Relaxed structures from a DFT study of these cases:
- (1,3-cyclohexadiene)(p-cymene)ruthenium adsorbed on a full inhibitor layer of bis(dimethylamino)dimethylsilane (bound by SiMe2(NMe2)2 + H* → SiC4H12N* + C2H7N; 2.1 per nm²) on amorphous SiO2 with 4.1 OH per nm²
- the reaction O-H* + Ru(cymene)(chd) → O-Ru(cymene)(chd·H)* (Ru(cymene)(chd) = (1,3-cyclohexadiene)(p-cymene)ruthenium) at a full inhibitor layer of bis(dimethylamino)dimethylsilane (bound by SiMe2(NMe2)2 + H* → SiC4H12N* + C2H7N; 2.1 per nm²) on amorphous SiO2 with 4.1 OH per nm²
- the reaction O-H* + Ru(cymene)(chd) → O-Ru(chd)(cymene·H)* (Ru(cymene)(chd) = (1,3-cyclohexadiene)(p-cymene)ruthenium) at a full inhibitor layer of bis(dimethylamino)dimethylsilane (bound by SiMe2(NMe2)2 + H* → SiC4H12N* + C2H7N; 2.1 per nm²) on amorphous SiO2 with 4.1 OH per nm²
- the reaction [C4H12NSi]* + Ru(cymene)(chd) → [C4H12NSi]Ru(cymene)* + chd (Ru(cymene)(chd) = (1,3-cyclohexadiene)(p-cymene)ruthenium) at a full inhibitor layer of bis(dimethylamino)dimethylsilane (bound by SiMe2(NMe2)2 + H* → SiC4H12N* + C2H7N; 2.1 per nm²) on amorphous SiO2 with 4.1 OH per nm²
- (1,3-cyclohexadiene)(p-cymene)ruthenium adsorbed on a full inhibitor layer of bis(dimethylamino)dimethylsilane (bound by SiMe2(NMe2)2 + H* → SiC4H12N* + C2H7N; 2.1 per nm²), less one molecule per cell, on amorphous SiO2 with 4.1 OH per nm²
- the reaction O-H* + Ru(cymene)(chd) → O-Ru(cymene)(chd·H)* (Ru(cymene)(chd) = (1,3-cyclohexadiene)(p-cymene)ruthenium) at a full inhibitor layer of bis(dimethylamino)dimethylsilane (bound by SiMe2(NMe2)2 + H* → SiC4H12N* + C2H7N; 2.1 per nm²), less one molecule per cell, on amorphous SiO2 with 4.1 OH per nm²
- the reaction O-H* + Ru(cymene)(chd) → O-Ru(chd)(cymene·H)* (Ru(cymene)(chd) = (1,3-cyclohexadiene)(p-cymene)ruthenium) at a full inhibitor layer of bis(dimethylamino)dimethylsilane (bound by SiMe2(NMe2)2 + H* → SiC4H12N* + C2H7N; 2.1 per nm²), less one molecule per cell, on amorphous SiO2 with 4.1 OH per nm²
- the reaction [C4H12NSi]* + Ru(cymene)(chd) → [C4H12NSi]Ru(cymene)* + chd (Ru(cymene)(chd) = (1,3-cyclohexadiene)(p-cymene)ruthenium) at a full inhibitor layer of bis(dimethylamino)dimethylsilane (bound by SiMe2(NMe2)2 + H* → SiC4H12N* + C2H7N; 2.1 per nm²), less one molecule per cell, on amorphous SiO2 with 4.1 OH per nm²

They can include metastable forms and reference structures, such as a clean host or a free molecule. Learned potentials proposed many of the starting structures, and made any amorphous part.

A slab (C24H56N2O60RuSi31), relaxed in r2SCAN+rVV10 with the first 34 atoms held:
174
Lattice="12.0481 0 0 -0.1842 12.0409 0 0 0 30" pbc="T T F"
H 6.495 8.504 6
H 1.397 2.37 6.221
H 5.891 4.253 6.189
H 11.44 11.547 6.236
O 0.269 11.591 6.618
O 0.771 2.226 6.933
O 8.161 3.645 7.092
H 10.633 4.226 7.212
Si 6.606 3.958 7.436
Si 6.571 8.685 7.449
Si 0.771 0.764 7.654
O 7.192 10.182 7.744
H 2.94 4.14 7.884
Si 9.444 3.98 8.027
O 5.941 2.668 8.148
O 7.549 7.546 8.092
O 5.076 8.57 8.086
O 2.237 0.405 8.21
O 6.488 5.182 8.481
O 9.145 0.083 8.704
O 11.695 0.874 8.784
O 9.067 5.368 8.81
O 3.884 10.753 8.875
O 9.703 2.679 8.951
Si 7.654 6.183 8.968
Si 7.948 10.878 9.001
Si 3.326 0.06 9.346
Si 10.2 1.178 9.301
Si 4.285 9.267 9.312
O 8.806 9.659 9.647
O 2.968 8.441 9.835
O 6.863 11.426 10.101
O 5.329 9.28 10.562
O 2.308 11.819 10.685
Si 3.017 4.284 9.336
O 3.023 5.88 9.479
O 4.485 1.156 9.663
Si 5.379 2.508 9.672
O 4.385 3.73 10
O 1.793 3.587 10.145
O 7.284 6.472 10.507
Si 2.84 7.023 10.573
O 6.58 2.627 10.783
O 10.331 1.055 10.906
Si 9.153 9.473 11.231
O 1.382 6.818 11.251
O 10.609 10.05 11.518
O 11.745 3.171 11.598
O 4.11 7.042 11.598
Si 1.306 3.297 11.668
Si 7.059 11.497 11.701
O 8.977 7.957 11.752
O 9.107 3.103 11.93
Si 4.955 8.406 11.916
O 7.98 0.834 12.022
Si 10.513 2.218 12.025
Si 7.622 2.399 12.012
Si 7.629 7.073 11.956
Si 1.984 0.307 12.122
O 8.074 10.311 12.115
O 2.026 1.94 12.219
O 0.268 11.904 12.268
O 6.384 7.964 12.528
O 1.651 4.601 12.602
Si 1.096 6.132 12.697
O 5.783 11.432 12.693
Si 11.43 10.657 12.773
O 3.995 9.287 12.856
O 7.859 5.892 13.014
O 0.41 9.447 13.12
O 11.612 6.189 13.236
O 2.669 11.603 13.27
O 10.812 1.719 13.521
O 7.055 2.726 13.493
H 9.362 3.874 13.622
H 5.037 5.654 13.734
O 1.857 7.147 13.729
Si 3.333 10.286 13.946
O 10.445 11.192 13.945
H 7.699 10.102 13.999
Si 1.11 8.52 14.242
Si 5.888 11.338 14.348
H 4.9 4.099 14.543
O 9.283 4.26 14.507
Si 8.494 5.676 14.492
Si 10.361 0.633 14.697
C 4.76 5.173 14.676
O 7.062 10.284 14.704
O 8.749 0.955 14.76
H 3.699 5.368 14.836
Si 11.168 6.638 14.768
O 9.57 6.872 14.755
O 2.295 9.424 14.849
Si 7.412 1.854 14.852
H 1.946 4.16 14.914
O 4.495 10.781 14.934
O 6.232 0.751 15.009
O -0.107 8.026 15.187
H 5.878 8.216 15.317
H 0.792 2.945 15.449
O 7.398 5.644 15.661
C 1.519 3.684 15.798
O 11.575 5.548 15.842
H 0.89 11.592 15.955
O 11.058 0.707 16.106
H 7.597 3.707 16.096
Si 5.778 5.875 16.052
O 7.319 2.784 16.164
C 5.553 7.705 16.226
H 2.324 3.159 16.307
H 9.23 8.624 16.304
H 8.273 10.835 16.257
H 2.338 6.74 16.419
H 4.503 7.955 16.396
H 2.786 1.101 16.672
H 4.444 3.432 16.7
H 2.163 10.642 16.712
Si 0.696 4.974 16.849
C 1.386 11.38 16.906
H 10.319 3.729 17.004
H 6.133 8.138 17.044
H 8.034 1.002 17.333
H 0.564 1.964 17.285
C 1.914 6.3 17.326
C 8.56 10.985 17.286
C 9.331 8.58 17.385
C 2.216 0.602 17.46
N 5.458 5.071 17.53
H 10.304 8.149 17.629
C 4.818 3.778 17.661
H 8.565 7.893 17.761
C 8.492 0.207 17.905
H 2.759 5.909 17.899
H 1.446 7.104 17.9
H 0.336 9.68 17.871
C 0.424 10.765 17.896
H 5.519 3.02 18.03
C 9.158 9.931 17.988
C 1.182 1.536 18.071
C 10.595 3.785 18.058
Ru 10.531 11.755 18.076
H 2.932 0.313 18.24
N 11.852 4.489 18.225
H 10.645 2.755 18.433
H 3.971 3.83 18.362
H 1.672 2.37 18.584
H 9.788 4.308 18.594
H 6.533 6.487 18.651
C 6.08 5.501 18.764
C 0.319 0.787 19.052
H 8.31 2.507 19.104
H 6.868 4.803 19.085
C 0.254 11.416 19.15
C 8.838 0.477 19.23
C 9.658 10.242 19.283
H 6.265 1.189 19.569
C 0.228 4.61 19.595
H 5.343 5.563 19.576
H 1.152 5.186 19.666
H 10.231 9.495 19.822
C 8.351 1.743 19.888
C 9.436 11.521 19.885
H 0.028 1.315 19.957
H 0.408 3.632 20.067
H 0.077 10.88 20.076
H 11.512 5.122 20.199
C 6.917 1.506 20.384
H 10.263 2.392 20.702
H 6.508 2.423 20.815
H 9.847 11.713 20.87
C 9.231 2.249 21.023
H 6.901 0.73 21.154
H 8.855 3.208 21.383
H 9.224 1.559 21.871

A slab (C24H56N2O60RuSi31), relaxed in r2SCAN+rVV10 with the first 34 atoms held:
174
Lattice="12.0481 0 0 -0.1842 12.0409 0 0 0 30" pbc="T T F"
H 6.495 8.504 6
H 1.397 2.37 6.221
H 5.891 4.253 6.189
H 11.44 11.547 6.235
O 0.269 11.591 6.618
O 0.771 2.226 6.933
O 8.161 3.645 7.092
H 10.633 4.226 7.212
Si 6.606 3.958 7.436
Si 6.571 8.685 7.449
Si 0.771 0.764 7.654
O 7.192 10.182 7.744
H 2.94 4.14 7.884
Si 9.444 3.98 8.027
O 5.941 2.668 8.148
O 7.549 7.546 8.092
O 5.076 8.57 8.086
O 2.237 0.405 8.21
O 6.488 5.182 8.481
O 9.145 0.083 8.704
O 11.695 0.874 8.784
O 9.067 5.368 8.81
O 3.884 10.753 8.875
O 9.703 2.679 8.951
Si 7.654 6.183 8.968
Si 7.948 10.878 9.001
Si 3.326 0.06 9.346
Si 10.2 1.178 9.301
Si 4.285 9.267 9.312
O 8.806 9.659 9.647
O 2.968 8.441 9.835
O 6.863 11.426 10.101
O 5.329 9.28 10.562
O 2.308 11.819 10.685
Si 2.998 4.28 9.336
O 2.964 5.874 9.498
O 4.48 1.163 9.666
Si 5.371 2.52 9.668
O 4.376 3.743 9.993
O 1.789 3.546 10.135
O 7.31 6.461 10.518
Si 2.822 7.029 10.585
O 6.576 2.669 10.768
O 10.339 1.06 10.907
Si 9.167 9.49 11.231
O 1.371 6.842 11.293
O 10.635 10.042 11.521
O 11.753 3.176 11.617
O 4.112 7.035 11.587
Si 1.315 3.284 11.668
Si 7.067 11.515 11.697
O 8.991 7.977 11.753
O 9.112 3.122 11.921
Si 4.965 8.393 11.91
O 7.96 0.87 11.984
Si 10.51 2.227 12.024
Si 7.617 2.436 11.995
Si 7.655 7.079 11.963
Si 1.999 0.292 12.131
O 8.104 10.348 12.114
O 2.026 1.926 12.233
O 0.289 11.875 12.306
O 6.396 7.956 12.518
O 1.688 4.597 12.576
Si 1.124 6.12 12.733
O 5.791 11.436 12.686
Si 11.435 10.637 12.796
O 4.015 9.269 12.864
O 7.925 5.934 13.048
O 0.385 9.417 13.198
O 2.701 11.583 13.259
O 11.669 6.123 13.358
O 10.8 1.712 13.518
O 7.043 2.783 13.468
H 9.377 3.894 13.628
H 5.215 5.479 13.675
O 1.906 7.138 13.748
O 10.43 11.186 13.947
Si 3.364 10.274 13.951
H 7.767 10.23 14.055
Si 1.153 8.495 14.285
Si 5.894 11.38 14.341
O 9.332 4.276 14.517
Si 8.541 5.694 14.532
O 8.67 0.944 14.628
H 4.809 4.058 14.627
C 4.811 5.149 14.636
Si 10.278 0.629 14.664
H 3.779 5.497 14.689
O 7.095 10.377 14.733
Si 7.375 1.886 14.817
H 2.008 4.332 14.866
Si 11.22 6.591 14.887
O 9.626 6.869 14.862
O 2.336 9.421 14.872
O 4.523 10.779 14.936
O 6.159 0.82 14.96
H 5.763 8.167 15.122
H 0.893 3.04 15.28
O -0.018 7.969 15.276
H 1.233 0.582 15.369
C 1.61 3.753 15.698
O 7.423 5.631 15.678
H 0.265 10.323 15.737
O 11.583 5.531 16.014
Si 5.797 5.89 16.018
O 10.84 0.75 16.126
H 2.443 3.197 16.128
H 7.698 3.667 16.123
C 5.609 7.73 16.111
H 8.884 9.977 16.057
O 7.345 2.77 16.159
H 2.415 11.879 16.188
C 1.55 0.13 16.31
H 4.62 8.032 16.463
H 2.306 6.796 16.567
C 0.565 10.921 16.58
H 8.117 0.091 16.765
H 4.694 3.348 16.77
H 6.358 8.188 16.759
Si 0.782 4.899 16.899
H 0.808 1.981 17.13
H 10.673 3.177 17.071
C 8.986 10.331 17.073
H 6.216 10.488 17.117
C 1.954 6.242 17.441
C 1.402 1.136 17.455
N 5.385 5.186 17.523
H 5.964 0.868 17.583
C 8.072 11.421 17.577
C 4.898 3.836 17.721
H 10.134 8.598 17.661
H 2.379 1.532 17.762
C 0.677 10.29 17.832
Ru 10.888 11.395 17.82
H 2.845 5.845 17.931
H 0.614 9.217 17.968
C 9.691 9.541 17.972
C 6.651 10.959 18.005
C 10.838 3.468 18.109
H 1.475 6.955 18.117
H 5.631 3.217 18.253
H 3.97 3.841 18.312
N 0.046 4.183 18.266
C 5.973 0.122 18.378
H 9.982 4.08 18.435
C 9.065 0.076 18.643
C 0.704 0.526 18.632
H 6.065 6.849 18.616
H 4.758 11.852 18.566
H 10.842 2.543 18.697
H 8.904 1.133 18.824
C 5.728 5.825 18.777
H 7.24 9.05 18.886
C 0.665 11.194 18.939
C 6.637 9.927 19.126
H 6.346 0.599 19.29
H 6.524 5.281 19.307
H 5.613 9.589 19.306
C 9.981 10.036 19.283
H 4.857 5.863 19.447
H 0.515 1.194 19.468
C 0.367 4.482 19.639
C 9.572 11.371 19.595
H 1.322 5.002 19.714
H 11.394 8.514 19.864
H 0.619 10.817 19.954
H 11.647 5.11 20.117
H 7.014 10.351 20.061
H 0.444 3.561 20.234
C 10.628 9.156 20.304
H 9.931 11.819 20.517
H 9.869 8.499 20.741
H 11.071 9.73 21.118

A slab (C24H56N2O60RuSi31), relaxed in r2SCAN+rVV10 with the first 34 atoms held:
174
Lattice="12.0481 0 0 -0.1842 12.0409 0 0 0 30" pbc="T T F"
H 6.495 8.504 6
H 1.397 2.37 6.221
H 5.891 4.253 6.189
H 11.44 11.547 6.235
O 0.269 11.591 6.618
O 0.771 2.226 6.933
O 8.161 3.645 7.092
H 10.633 4.226 7.212
Si 6.606 3.958 7.436
Si 6.571 8.685 7.449
Si 0.771 0.764 7.654
O 7.192 10.182 7.744
H 2.94 4.14 7.884
Si 9.444 3.98 8.027
O 5.941 2.668 8.148
O 7.549 7.546 8.092
O 5.076 8.57 8.086
O 2.237 0.405 8.21
O 6.488 5.182 8.481
O 9.145 0.083 8.704
O 11.695 0.874 8.784
O 9.067 5.368 8.81
O 3.884 10.753 8.875
O 9.703 2.679 8.951
Si 7.654 6.183 8.968
Si 7.948 10.878 9.001
Si 3.326 0.06 9.346
Si 10.2 1.178 9.301
Si 4.285 9.267 9.312
O 8.806 9.659 9.647
O 2.968 8.441 9.835
O 6.863 11.426 10.101
O 5.329 9.28 10.562
O 2.308 11.819 10.685
Si 3.002 4.285 9.337
O 2.981 5.879 9.494
O 4.481 1.162 9.667
Si 5.373 2.518 9.67
O 4.377 3.74 9.994
O 1.789 3.568 10.145
O 7.307 6.468 10.516
Si 2.828 7.029 10.586
O 6.579 2.667 10.771
O 10.337 1.054 10.907
Si 9.176 9.487 11.225
O 1.379 6.833 11.293
O 10.648 10.04 11.487
O 11.754 3.168 11.621
O 4.114 7.039 11.592
Si 1.315 3.293 11.675
Si 7.075 11.503 11.698
O 8.994 7.975 11.752
O 9.119 3.112 11.924
Si 4.962 8.401 11.914
O 7.954 0.864 11.995
Si 10.516 2.215 12.029
Si 7.621 2.431 11.998
Si 7.652 7.086 11.961
Si 2.006 0.302 12.129
O 8.123 10.349 12.113
O 2.035 1.935 12.23
O 0.296 11.883 12.296
O 6.395 7.968 12.519
O 1.674 4.599 12.6
Si 1.118 6.126 12.737
O 5.806 11.4 12.694
Si 11.444 10.634 12.765
O 3.999 9.27 12.866
O 7.909 5.931 13.04
O 0.407 9.416 13.138
O 11.656 6.148 13.341
O 2.716 11.607 13.262
O 10.812 1.693 13.52
O 7.061 2.783 13.476
H 9.384 3.904 13.61
H 5.354 5.375 13.632
O 1.897 7.148 13.755
O 10.428 11.159 13.915
Si 3.362 10.288 13.953
H 7.835 10.263 14.132
Si 1.141 8.518 14.261
Si 5.913 11.36 14.348
O 9.349 4.288 14.499
H 3.857 5.664 14.506
Si 8.535 5.692 14.52
O 8.695 0.934 14.644
H 4.68 4.102 14.637
C 4.833 5.181 14.572
Si 10.3 0.594 14.657
Si 7.396 1.875 14.817
O 9.599 6.889 14.839
O 7.119 10.371 14.77
O 6.178 0.809 14.947
Si 11.196 6.631 14.86
O 2.302 9.46 14.867
O 4.535 10.763 14.937
H 2.132 4.547 15.003
H 5.816 8.175 15.086
H 1.023 3.203 15.22
O -0.053 8.016 15.235
H 1.123 12.024 15.492
O 7.422 5.606 15.672
C 1.679 3.897 15.752
O 11.567 5.585 15.998
Si 5.794 5.901 15.984
O 10.898 0.659 16.106
H 7.676 3.674 16.11
C 5.637 7.743 16.073
O 7.37 2.758 16.16
H 2.486 3.334 16.216
H 8.972 9.865 16.307
H 4.647 8.062 16.406
H 0.478 9.838 16.506
H 2.466 11.564 16.526
C 1.411 11.86 16.532
H 7.872 12.032 16.643
H 0.855 1.828 16.73
H 4.742 3.338 16.743
H 2.324 6.835 16.692
H 6.382 8.193 16.733
Si 0.741 4.976 16.927
H 10.793 2.98 17.01
H 6.161 10.481 17.132
C 0.606 10.724 17.108
C 1.395 1.109 17.334
C 8.986 10.358 17.271
H 5.886 0.892 17.466
N 5.335 5.215 17.484
C 1.837 6.35 17.543
H 2.357 1.565 17.598
C 8.002 11.465 17.56
C 4.904 3.847 17.691
C 10.74 3.534 17.949
H 9.901 4.245 17.886
C 6.579 11.009 17.996
Ru 10.813 11.538 17.974
H 1.277 7.114 18.087
H 5.652 3.267 18.245
N -0.047 4.202 18.248
H 2.637 5.978 18.188
H 10.108 8.758 18.209
C 5.881 0.18 18.291
H 3.964 3.822 18.264
C 9.631 9.727 18.333
C 8.909 0.313 18.539
H 8.71 1.379 18.531
C 0.581 10.535 18.504
H 4.664 11.908 18.466
C 0.6 0.892 18.584
H 5.895 6.922 18.58
H 10.509 2.807 18.734
C 5.635 5.876 18.739
H 7.14 9.145 18.991
H 0.505 9.556 18.962
H 0.353 1.789 19.141
H 6.227 0.699 19.19
C 6.55 10.044 19.176
H 6.468 5.39 19.268
C 0.481 11.721 19.29
H 4.764 5.847 19.408
H 5.52 9.733 19.371
C -0.039 4.772 19.579
C 9.803 10.425 19.57
C 9.364 11.786 19.635
H 11.212 5.521 19.727
H 0.917 5.247 19.797
H 6.929 10.518 20.086
H 11.85 3.985 20.328
H 0.312 11.662 20.359
H 9.843 0.339 20.495
H 11.074 8.954 20.506
C 10.361 9.734 20.773
H 9.541 9.25 21.313
H 10.838 10.43 21.463

A slab (C8H34N2O60Si31), relaxed in r2SCAN+rVV10 with the first 34 atoms held:
135
Lattice="12.0481 0 0 -0.1842 12.0409 0 0 0 27.5" pbc="T T F"
H 6.495 8.504 6
H 1.397 2.37 6.221
H 5.891 4.253 6.189
H 11.44 11.547 6.235
O 0.269 11.591 6.618
O 0.771 2.226 6.933
O 8.161 3.645 7.092
H 10.633 4.226 7.212
Si 6.606 3.958 7.436
Si 6.571 8.685 7.449
Si 0.771 0.764 7.654
O 7.192 10.182 7.743
H 2.94 4.14 7.884
Si 9.444 3.98 8.027
O 5.941 2.668 8.148
O 7.549 7.546 8.092
O 5.076 8.57 8.086
O 2.237 0.405 8.21
O 6.488 5.182 8.481
O 9.145 0.083 8.704
O 11.695 0.874 8.784
O 9.067 5.368 8.81
O 3.884 10.753 8.875
O 9.703 2.679 8.951
Si 7.654 6.183 8.968
Si 7.948 10.878 9
Si 3.326 0.06 9.347
Si 10.2 1.178 9.301
Si 4.285 9.267 9.312
O 8.806 9.659 9.647
O 2.968 8.441 9.835
O 6.863 11.426 10.101
O 5.329 9.28 10.562
O 2.308 11.819 10.685
Si 3.018 4.295 9.33
O 3.01 5.889 9.471
O 4.473 1.164 9.662
Si 5.365 2.515 9.663
O 4.388 3.748 9.991
O 1.811 3.581 10.144
O 7.318 6.455 10.525
Si 2.847 7.024 10.578
O 6.557 2.634 10.772
O 10.342 1.076 10.899
Si 9.186 9.486 11.224
O 1.401 6.801 11.282
O 11.742 3.254 11.54
O 10.658 10.032 11.522
O 4.13 7.036 11.584
Si 1.312 3.306 11.663
O 9.007 7.972 11.736
Si 7.086 11.493 11.707
O 9.069 3.159 11.838
Si 10.489 2.317 11.924
Si 4.967 8.404 11.92
O 7.963 0.861 12.022
Si 7.601 2.424 11.992
Si 7.666 7.09 11.965
Si 2.004 0.28 12.141
O 8.143 10.351 12.109
O 1.97 1.917 12.217
O 0.316 11.814 12.357
O 6.403 7.964 12.518
O 1.704 4.579 12.622
Si 1.165 6.121 12.742
O 5.838 11.365 12.725
Si 11.412 10.611 12.831
O 3.991 9.257 12.876
O 7.968 5.972 13.071
O 11.705 6.117 13.346
O 2.738 11.604 13.268
O 10.769 1.802 13.409
O 0.24 9.354 13.352
O 7.063 2.787 13.472
H 9.306 3.863 13.57
O 1.933 7.172 13.732
H 5.002 5.663 13.808
O 10.368 11.247 13.914
Si 3.365 10.276 13.973
Si 1.137 8.466 14.37
H 7.984 10.418 14.418
Si 5.937 11.343 14.385
Si 10.297 0.718 14.526
O 9.312 4.216 14.47
Si 8.574 5.662 14.542
H 4.806 4.144 14.679
O 8.725 1.026 14.758
Si 7.363 1.91 14.846
C 4.733 5.229 14.775
O 6.184 0.809 14.938
H 0.984 2.638 14.878
Si 11.308 6.449 14.919
O 2.282 9.479 14.893
O 7.141 10.392 14.881
O 4.554 10.735 14.946
H 3.691 5.498 14.962
O 9.718 6.743 14.966
H 2.362 3.711 15.145
H 6.025 8.239 15.323
O 0.084 7.786 15.402
C 1.597 3.116 15.646
O 7.435 5.6 15.668
O 11.157 0.854 15.863
O 11.711 5.222 15.858
H 7.481 3.757 16.1
Si 5.836 5.912 16.098
H 2.103 2.321 16.198
O 7.265 2.815 16.162
C 5.691 7.748 16.239
H 11.171 1.729 16.355
H 4.653 8.039 16.418
Si 0.517 4.144 16.744
H 4.136 3.733 16.948
H 6.295 8.16 17.05
H 9.706 4.255 17.099
N 11.391 3.054 17.465
N 5.566 5.128 17.592
H 2.229 5.72 17.588
C 4.808 3.909 17.787
H 5.46 3.033 17.886
C 10.095 3.597 17.874
H 9.379 2.783 18.014
C 1.443 5.105 18.036
H 0.863 1.79 18.212
C 11.942 2.191 18.516
H 7.012 6.331 18.535
H 0.763 5.774 18.569
H 11.275 1.342 18.685
H 4.199 3.988 18.696
C 6.439 5.42 18.713
H 10.163 4.162 18.814
H 1.92 4.453 18.77
H 7.154 4.603 18.889
H 0.019 2.726 19.466
H 5.861 5.56 19.635

A slab (C8H34N2O60Si31), relaxed in r2SCAN+rVV10 with the first 34 atoms held:
135
Lattice="12.0481 0 0 -0.1842 12.0409 0 0 0 27.5" pbc="T T F"
H 6.495 8.504 6
H 1.397 2.37 6.221
H 5.891 4.253 6.189
H 11.44 11.547 6.235
O 0.269 11.591 6.618
O 0.771 2.226 6.933
O 8.161 3.645 7.092
H 10.633 4.226 7.212
Si 6.606 3.958 7.436
Si 6.571 8.685 7.449
Si 0.771 0.764 7.654
O 7.192 10.182 7.743
H 2.94 4.14 7.884
Si 9.444 3.98 8.027
O 5.941 2.668 8.148
O 7.549 7.546 8.092
O 5.076 8.57 8.086
O 2.237 0.405 8.21
O 6.488 5.182 8.481
O 9.145 0.083 8.704
O 11.695 0.874 8.784
O 9.067 5.368 8.81
O 3.884 10.753 8.875
O 9.703 2.679 8.951
Si 7.654 6.183 8.968
Si 7.948 10.878 9
Si 3.326 0.06 9.347
Si 10.2 1.178 9.301
Si 4.285 9.267 9.312
O 8.806 9.659 9.647
O 2.968 8.441 9.835
O 6.863 11.426 10.101
O 5.329 9.28 10.562
O 2.308 11.819 10.685
Si 3.019 4.295 9.33
O 3.01 5.889 9.471
O 4.473 1.164 9.661
Si 5.366 2.514 9.663
O 4.389 3.747 9.991
O 1.811 3.58 10.143
O 7.319 6.454 10.525
Si 2.847 7.024 10.578
O 6.558 2.632 10.772
O 10.342 1.075 10.899
Si 9.187 9.486 11.224
O 1.401 6.799 11.282
O 11.743 3.254 11.539
O 10.659 10.032 11.522
O 4.131 7.036 11.584
Si 1.313 3.306 11.662
O 9.008 7.972 11.736
Si 7.086 11.492 11.707
O 9.068 3.159 11.837
Si 10.489 2.318 11.923
Si 4.968 8.404 11.92
O 7.963 0.86 12.025
Si 7.601 2.423 11.993
Si 7.667 7.09 11.967
Si 2.005 0.28 12.142
O 8.144 10.351 12.107
O 1.97 1.917 12.216
O 0.318 11.812 12.361
O 6.402 7.964 12.519
O 1.706 4.578 12.621
Si 1.168 6.12 12.743
O 5.837 11.364 12.723
Si 11.41 10.611 12.833
O 3.99 9.256 12.874
O 7.968 5.975 13.075
O 2.742 11.605 13.268
O 10.769 1.805 13.409
O 11.709 6.113 13.35
O 0.235 9.354 13.358
O 7.063 2.79 13.472
H 9.309 3.865 13.568
O 1.935 7.176 13.729
H 4.936 5.792 13.913
O 10.362 11.249 13.912
Si 3.368 10.276 13.972
Si 1.138 8.467 14.371
H 7.996 10.438 14.428
Si 5.939 11.343 14.383
Si 10.297 0.721 14.527
O 9.314 4.215 14.47
Si 8.578 5.662 14.544
H 4.781 4.239 14.731
O 8.725 1.032 14.763
Si 7.361 1.914 14.847
O 6.184 0.809 14.934
H 1.001 2.649 14.871
C 4.709 5.32 14.872
Si 11.313 6.446 14.923
O 2.283 9.481 14.892
O 7.146 10.395 14.877
O 4.559 10.73 14.945
O 9.723 6.743 14.967
H 3.674 5.575 15.113
H 2.376 3.723 15.151
O 0.089 7.783 15.406
H 6.117 8.282 15.444
C 1.61 3.123 15.645
O 7.444 5.597 15.674
O 11.161 0.852 15.861
O 11.713 5.22 15.864
H 7.46 3.762 16.103
H 2.116 2.325 16.193
O 7.256 2.817 16.163
Si 5.873 5.947 16.17
H 11.181 1.726 16.356
C 5.793 7.781 16.358
H 4.772 8.107 16.574
Si 0.524 4.141 16.746
H 4.135 3.804 17.02
H 9.706 4.224 17.09
H 6.434 8.153 17.16
N 11.403 3.042 17.463
H 2.236 5.71 17.602
N 5.636 5.128 17.651
C 4.835 3.937 17.845
H 5.454 3.033 17.91
C 10.103 3.578 17.87
H 9.395 2.759 18.021
C 1.445 5.098 18.045
H 0.879 1.783 18.207
C 11.958 2.181 18.513
H 0.766 5.769 18.575
H 7.155 6.256 18.57
H 11.293 1.331 18.684
C 6.557 5.36 18.747
H 4.253 4.024 18.771
H 10.168 4.153 18.805
H 1.915 4.443 18.78
H 7.248 4.514 18.879
H 0.036 2.717 19.463
H 6.017 5.498 19.691
